Relaxed structures from a DFT study of SiHCl2 adsorbed on Si-terminated PtSi(011) (axes b < a < c)

They can include metastable forms and reference structures, such as a clean host or a free molecule. Learned potentials proposed many of the starting structures, and made any amorphous part.

A slab (Cl2HPt48Si49), relaxed in rev-vdW-DF2 with the first 48 atoms held:
100
Lattice="13.2958 0 0 -5.9615 11.8844 0 0 0 25" pbc="T T F"
Si 6.135 1.099 6
Si 12.101 1.52 6
Si 1.321 4.07 6
Si 7.286 4.491 6
Si -3.494 7.041 6
Si 2.472 7.462 6
Si 4.988 10.012 6
Si -2.342 10.433 6
Pt 3.877 0.831 6.859
Pt 8.06 2.352 6.859
Pt -0.938 3.802 6.859
Pt 3.245 5.323 6.859
Pt 7.544 6.773 6.859
Pt -1.569 8.294 6.859
Pt 2.729 9.744 6.859
Pt 6.912 11.265 6.859
Pt 10.164 0.376 7.21
Pt 1.167 1.826 7.21
Pt 5.35 3.347 7.21
Pt 9.648 4.797 7.21
Pt 0.535 6.318 7.21
Pt 4.834 7.768 7.21
Pt -4.279 9.289 7.21
Pt 0.019 10.739 7.21
Si 7.906 0.108 8.069
Si 10.422 2.658 8.069
Si 3.091 3.079 8.069
Si 5.607 5.629 8.069
Si -1.723 6.051 8.069
Si 0.793 8.601 8.069
Si 6.758 9.022 8.069
Si -4.021 11.572 8.069
Si 4.608 0.151 9.099
Si 7.124 2.701 9.099
Si -0.206 3.122 9.099
Si 2.31 5.672 9.099
Si 8.275 6.093 9.099
Si -2.505 8.643 9.099
Si 3.461 9.065 9.099
Si 5.977 11.615 9.099
Pt 0.567 0.984 9.958
Pt 4.866 2.433 9.958
Pt 9.049 3.955 9.958
Pt 0.051 5.405 9.958
Pt 4.234 6.926 9.958
Pt 8.533 8.376 9.958
Pt -0.58 9.897 9.958
Pt 3.719 11.347 9.958
Pt 6.953 0.472 10.264
Pt 11.174 1.969 10.265
Pt 2.141 3.442 10.262
Pt 6.363 4.94 10.265
Pt -2.688 6.42 10.269
Pt 1.548 7.914 10.268
Pt 5.809 9.385 10.268
Pt -3.267 10.881 10.265
Si 2.846 1.3 11.12
Si 8.942 1.639 11.123
Si -1.978 4.274 11.097
Si 4.132 4.609 11.123
Si 6.516 7.24 11.121
Si -0.695 7.596 11.109
Si 1.701 10.216 11.125
Si 7.8 10.55 11.119
Si -0.42 1.208 12.28
Si 5.541 1.646 12.292
Si 8.062 4.188 12.294
Si 0.731 4.607 12.286
Si 3.244 7.165 12.284
Si 9.222 7.573 12.284
Si -1.573 10.146 12.287
Si 4.393 10.548 12.292
Pt 10.548 0.97 13.036
Pt 5.733 3.956 13.046
Pt 0.91 6.919 13.027
Pt 5.229 8.361 13.049
Pt -3.896 9.883 13.043
Pt 1.546 2.427 13.056
Pt 10.037 5.384 13.099
Pt 0.407 11.346 13.053
Pt 3.579 0.427 13.198
Pt 7.845 1.895 13.209
Pt -1.237 3.384 13.165
Pt 3.029 4.873 13.208
Pt 7.27 6.368 13.198
Pt -1.78 7.861 13.214
Pt 2.438 9.332 13.2
Pt 6.701 10.804 13.203
Si 9.79 3.128 14.149
Si -0.991 5.699 14.089
Si 0.158 9.082 14.142
Si 1.303 0.162 14.166
Si 3.822 2.716 14.165
Si 4.979 6.112 14.157
Si 7.5 8.655 14.17
Si 2.679 11.626 14.177
Si -0.384 5.311 16.32
H 0.803 4.428 16.475
Cl 0.052 7.109 17.244
Cl -1.968 4.421 17.309

A slab (Cl2HPt48Si49), relaxed in rev-vdW-DF2 with the first 48 atoms held:
100
Lattice="13.2958 0 0 -5.9615 11.8844 0 0 0 25" pbc="T T F"
Si 6.135 1.099 6
Si 12.101 1.52 6
Si 1.321 4.07 6
Si 7.286 4.491 6
Si -3.494 7.041 6
Si 2.472 7.462 6
Si 4.988 10.012 6
Si -2.342 10.433 6
Pt 3.877 0.831 6.859
Pt 8.06 2.352 6.859
Pt -0.938 3.802 6.859
Pt 3.245 5.323 6.859
Pt 7.544 6.773 6.859
Pt -1.569 8.294 6.859
Pt 2.729 9.744 6.859
Pt 6.912 11.265 6.859
Pt 10.164 0.376 7.21
Pt 1.167 1.826 7.21
Pt 5.35 3.347 7.21
Pt 9.648 4.797 7.21
Pt 0.535 6.318 7.21
Pt 4.834 7.768 7.21
Pt -4.279 9.289 7.21
Pt 0.019 10.739 7.21
Si 7.906 0.108 8.069
Si 10.422 2.658 8.069
Si 3.091 3.079 8.069
Si 5.607 5.629 8.069
Si -1.723 6.051 8.069
Si 0.793 8.601 8.069
Si 6.758 9.022 8.069
Si -4.021 11.572 8.069
Si 4.608 0.151 9.099
Si 7.124 2.701 9.099
Si -0.206 3.122 9.099
Si 2.31 5.672 9.099
Si 8.275 6.093 9.099
Si -2.505 8.643 9.099
Si 3.461 9.065 9.099
Si 5.977 11.615 9.099
Pt 0.567 0.984 9.958
Pt 4.866 2.433 9.958
Pt 9.049 3.955 9.958
Pt 0.051 5.405 9.958
Pt 4.234 6.926 9.958
Pt 8.533 8.376 9.958
Pt -0.58 9.897 9.958
Pt 3.719 11.347 9.958
Pt 6.956 0.47 10.259
Pt 11.178 1.969 10.265
Pt 2.127 3.448 10.266
Pt 6.362 4.942 10.27
Pt -2.674 6.414 10.268
Pt 1.548 7.91 10.264
Pt 5.806 9.386 10.265
Pt -3.269 10.882 10.265
Si 2.838 1.302 11.097
Si 8.947 1.639 11.12
Si -1.966 4.27 11.12
Si 4.121 4.623 11.11
Si 6.514 7.245 11.126
Si -0.682 7.579 11.118
Si 1.699 10.213 11.119
Si 7.795 10.553 11.124
Si -0.42 1.216 12.294
Si 5.546 1.636 12.289
Si 8.056 4.195 12.283
Si 0.738 4.603 12.282
Si 3.244 7.173 12.288
Si 9.206 7.58 12.293
Si -1.569 10.124 12.281
Si 4.395 10.559 12.291
Pt 10.547 0.985 13.047
Pt 5.723 3.95 13.036
Pt 10.04 5.392 13.047
Pt 0.918 6.913 13.041
Pt -3.895 9.885 13.037
Pt 0.402 11.338 13.046
Pt 1.554 2.414 13.089
Pt 5.222 8.374 13.054
Pt 3.577 0.417 13.17
Pt 7.846 1.902 13.201
Pt -1.215 3.397 13.197
Pt 3.031 4.889 13.21
Pt 7.25 6.361 13.201
Pt -1.782 7.834 13.202
Pt 2.433 9.338 13.197
Pt 6.698 10.81 13.211
Si 3.822 2.725 14.087
Si 1.308 0.161 14.151
Si 9.794 3.143 14.157
Si -0.983 5.685 14.167
Si 4.968 6.111 14.155
Si 7.492 8.655 14.176
Si 0.156 9.076 14.162
Si 2.677 11.627 14.161
Si 4.27 2.515 16.377
Cl 5.894 1.286 16.728
H 4.552 3.83 17.017
Cl 2.61 1.703 17.306

A slab (Cl2HPt48Si49), relaxed in rev-vdW-DF2 with the first 48 atoms held:
100
Lattice="13.2958 0 0 -5.9615 11.8844 0 0 0 25" pbc="T T F"
Si 6.135 1.099 6
Si 12.101 1.52 6
Si 1.321 4.07 6
Si 7.286 4.491 6
Si -3.494 7.041 6
Si 2.472 7.462 6
Si 4.988 10.012 6
Si -2.342 10.433 6
Pt 3.877 0.831 6.859
Pt 8.06 2.352 6.859
Pt -0.938 3.802 6.859
Pt 3.245 5.323 6.859
Pt 7.544 6.773 6.859
Pt -1.569 8.294 6.859
Pt 2.729 9.744 6.859
Pt 6.912 11.265 6.859
Pt 10.164 0.376 7.21
Pt 1.167 1.826 7.21
Pt 5.35 3.347 7.21
Pt 9.648 4.797 7.21
Pt 0.535 6.318 7.21
Pt 4.834 7.768 7.21
Pt -4.279 9.289 7.21
Pt 0.019 10.739 7.21
Si 7.906 0.108 8.069
Si 10.422 2.658 8.069
Si 3.091 3.079 8.069
Si 5.607 5.629 8.069
Si -1.723 6.051 8.069
Si 0.793 8.601 8.069
Si 6.758 9.022 8.069
Si -4.021 11.572 8.069
Si 4.608 0.151 9.099
Si 7.124 2.701 9.099
Si -0.206 3.122 9.099
Si 2.31 5.672 9.099
Si 8.275 6.093 9.099
Si -2.505 8.643 9.099
Si 3.461 9.065 9.099
Si 5.977 11.615 9.099
Pt 0.567 0.984 9.958
Pt 4.866 2.433 9.958
Pt 9.049 3.955 9.958
Pt 0.051 5.405 9.958
Pt 4.234 6.926 9.958
Pt 8.533 8.376 9.958
Pt -0.58 9.897 9.958
Pt 3.719 11.347 9.958
Pt 6.941 0.477 10.266
Pt 11.176 1.971 10.271
Pt 2.141 3.443 10.268
Pt 6.362 4.939 10.264
Pt -2.676 6.415 10.265
Pt 1.546 7.911 10.265
Pt 5.809 9.384 10.258
Pt -3.265 10.882 10.264
Si 2.848 1.298 11.12
Si 8.935 1.652 11.107
Si -1.967 4.274 11.125
Si 4.132 4.608 11.118
Si 6.514 7.242 11.119
Si -0.687 7.582 11.123
Si 1.689 10.216 11.1
Si 7.8 10.552 11.12
Si -0.426 1.223 12.284
Si 5.553 1.632 12.282
Si 8.056 4.204 12.286
Si 0.724 4.607 12.291
Si 3.244 7.153 12.28
Si 9.21 7.589 12.291
Si -1.563 10.129 12.296
Si 4.399 10.549 12.289
Pt 10.536 0.977 13.036
Pt 1.56 2.42 13.047
Pt 5.731 3.944 13.042
Pt 0.918 6.913 13.037
Pt 5.216 8.366 13.045
Pt -3.893 9.898 13.046
Pt 10.036 5.405 13.053
Pt 0.409 11.33 13.095
Pt 3.601 0.426 13.196
Pt 7.845 1.92 13.208
Pt -1.23 3.39 13.2
Pt 3.031 4.864 13.201
Pt 7.247 6.368 13.198
Pt -1.782 7.839 13.21
Pt 2.428 9.329 13.171
Pt 6.699 10.814 13.202
Si 9.784 3.14 14.143
Si 2.679 11.642 14.089
Si 1.312 0.171 14.156
Si 3.831 2.714 14.168
Si -0.988 5.684 14.176
Si 4.97 6.104 14.163
Si 7.492 8.657 14.161
Si 0.161 9.074 14.161
Si 3.047 11.305 16.38
Cl 4.672 10.073 16.716
H 1.866 10.684 17.043
Cl 9.365 1.24 17.296
